Relaxed structures from a DFT study of the Y adatom on Al/Y-terminated D019 Al3Y(10-10)

They can include metastable forms and reference structures, such as a clean host or a free molecule. Learned potentials proposed many of the starting structures, and made any amorphous part.

A slab (Al48Y17), relaxed in r2SCAN with the first 32 atoms held:
65
Lattice="9.1376 -6.2992 0 9.1376 6.2992 0 0 0 24" pbc="T T F"
Y 3.427 0 6.5
Y 7.995 0 6.5
Y 12.564 0 6.5
Y 17.133 0 6.5
Al 7.995 -3.15 6.738
Al 12.564 -3.15 6.738
Al 7.995 3.15 6.738
Al 12.564 3.15 6.738
Al 10.28 -4.518 7.528
Al 5.711 -1.781 7.528
Al 10.28 -1.781 7.528
Al 14.849 -1.781 7.528
Al 5.711 1.781 7.528
Al 10.28 1.781 7.528
Al 14.849 1.781 7.528
Al 10.28 4.518 7.528
Al 7.995 -4.518 9.109
Al 3.427 -1.781 9.109
Al 7.995 -1.781 9.109
Al 12.564 -1.781 9.109
Al 3.427 1.781 9.109
Al 7.995 1.781 9.109
Al 12.564 1.781 9.109
Al 7.995 4.518 9.109
Al 5.711 -3.15 9.899
Al 10.28 -3.15 9.899
Al 5.711 3.15 9.899
Al 10.28 3.15 9.899
Y 1.142 0 10.137
Y 5.711 0 10.137
Y 10.28 0 10.137
Y 14.849 0 10.137
Y 7.995 -3.15 11.918
Y 12.564 -3.154 11.935
Y 7.995 3.149 11.918
Y 12.564 3.153 11.935
Al 3.427 0 12.094
Al 8.011 0 12.185
Al 12.564 -0.001 12.184
Al 17.117 0 12.185
Al 10.265 -4.917 12.93
Al 5.726 -1.383 12.93
Al 10.283 -1.379 12.947
Al 14.845 -1.379 12.947
Al 5.726 1.382 12.93
Al 10.283 1.378 12.947
Al 14.845 1.378 12.947
Al 10.265 4.916 12.93
Al 3.427 -1.359 14.481
Al 3.427 1.358 14.483
Al 7.964 -4.904 14.577
Al 8.027 -1.396 14.577
Al 12.564 -1.358 14.585
Al 8.027 1.395 14.577
Al 12.564 1.357 14.585
Al 7.964 4.903 14.577
Y 10.325 -3.184 15.447
Y 5.665 -3.116 15.448
Al 1.049 -0.001 15.367
Al 5.804 -0.001 15.367
Al 10.281 -0.001 15.384
Al 14.847 -0.001 15.384
Y 5.666 3.115 15.447
Y 10.326 3.183 15.448
Y 3.427 -0.004 17.096
